Relaxed structures: Zr8Fe3Pt

Shear strain was applied to Zr8Fe3Pt between [001] and [010]. The strain is the decrease of the right angle between them, in hundredths of a radian. Indices refer to the conventional cell of the ordered crystal (C222). On the tetragonal axes of the simpler crystal in which Fe and Pt aren't told apart, [001] is of the type <110> and [010] is of the type <110>. Only the atoms relaxed in the strained cells.

Zr8Fe3Pt (C222), +1.2% shear strain between [001] and [010], relaxed in r2SCAN (VASP):
{"group": "C2", "cell": {"a": 8.98, "b": 5.728, "c": 8.946, "beta": 90.69}, "sites": [["Fe", "2a", 0, 0.0003, 0], ["Fe", "2a", 0, 0.5003, 0], ["Fe", "2b", 0, 0.4997, 0.5], ["Pt", "2b", 0, 0.9997, 0.5], ["Zr", "4c", 0.0714, 0.2552, 0.7612], ["Zr", "4c", 0.072, 0.7452, 0.2387], ["Zr", "4c", 0.2498, 0.2503, 0.0709], ["Zr", "4c", 0.2499, 0.2494, 0.4247]]}

Zr8Fe3Pt (C222), +1.2% shear strain between [001] and [010], relaxed in PBEsol (VASP):
{"group": "C2", "cell": {"a": 8.943, "b": 5.603, "c": 8.87, "beta": 90.69}, "sites": [["Fe", "2a", 0, 0.0004, 0], ["Fe", "2a", 0, 0.5003, 0], ["Fe", "2b", 0, 0.4996, 0.5], ["Pt", "2b", 0, 0.9996, 0.5], ["Zr", "4c", 0.0741, 0.255, 0.7616], ["Zr", "4c", 0.0746, 0.7455, 0.2384], ["Zr", "4c", 0.2498, 0.2492, 0.4218], ["Zr", "4c", 0.2499, 0.2504, 0.0736]]}

Zr8Fe3Pt (C222), +2.4% shear strain between [001] and [010], relaxed in r2SCAN (VASP):
{"group": "C2", "cell": {"a": 8.981, "b": 5.728, "c": 8.947, "beta": 91.38}, "sites": [["Fe", "2a", 0, 0.0006, 0], ["Fe", "2a", 0, 0.5005, 0], ["Fe", "2b", 0, 0.4993, 0.5], ["Pt", "2b", 0, 0.9992, 0.5], ["Zr", "4c", 0.0713, 0.2554, 0.7611], ["Zr", "4c", 0.0722, 0.7454, 0.2386], ["Zr", "4c", 0.2496, 0.2506, 0.071], ["Zr", "4c", 0.2497, 0.2488, 0.4247]]}

Zr8Fe3Pt (C222), +2.4% shear strain between [001] and [010], relaxed in PBEsol (VASP):
{"group": "C2", "cell": {"a": 8.944, "b": 5.603, "c": 8.871, "beta": 91.38}, "sites": [["Fe", "2a", 0, 0.0009, 0], ["Fe", "2a", 0, 0.5009, 0], ["Fe", "2b", 0, 0.4992, 0.5], ["Pt", "2b", 0, 0.9989, 0.5], ["Zr", "4c", 0.0737, 0.2552, 0.7614], ["Zr", "4c", 0.0752, 0.7458, 0.2382], ["Zr", "4c", 0.2497, 0.251, 0.0737], ["Zr", "4c", 0.2498, 0.2481, 0.4217]]}

Zr8Fe3Pt (C222), +3.6% shear strain between [001] and [010], relaxed in r2SCAN (VASP):
{"group": "C2", "cell": {"a": 8.981, "b": 5.728, "c": 8.948, "beta": 92.06}, "sites": [["Fe", "2a", 0, 0.0009, 0], ["Fe", "2a", 0, 0.5008, 0], ["Fe", "2b", 0, 0.4989, 0.5], ["Pt", "2b", 0, 0.9989, 0.5], ["Zr", "4c", 0.0712, 0.2556, 0.7611], ["Zr", "4c", 0.0726, 0.7456, 0.2385], ["Zr", "4c", 0.2494, 0.2509, 0.0711], ["Zr", "4c", 0.2496, 0.2482, 0.4246]]}

Zr8Fe3Pt (C222), +3.6% shear strain between [001] and [010], relaxed in PBEsol (VASP):
{"group": "C2", "cell": {"a": 8.945, "b": 5.603, "c": 8.872, "beta": 92.06}, "sites": [["Fe", "2a", 0, 0.0014, 0], ["Fe", "2a", 0, 0.5013, 0], ["Fe", "2b", 0, 0.4987, 0.5], ["Pt", "2b", 0, 0.9984, 0.5], ["Zr", "4c", 0.0735, 0.2555, 0.7613], ["Zr", "4c", 0.0758, 0.746, 0.2381], ["Zr", "4c", 0.2495, 0.2515, 0.0738], ["Zr", "4c", 0.2496, 0.2471, 0.4216]]}
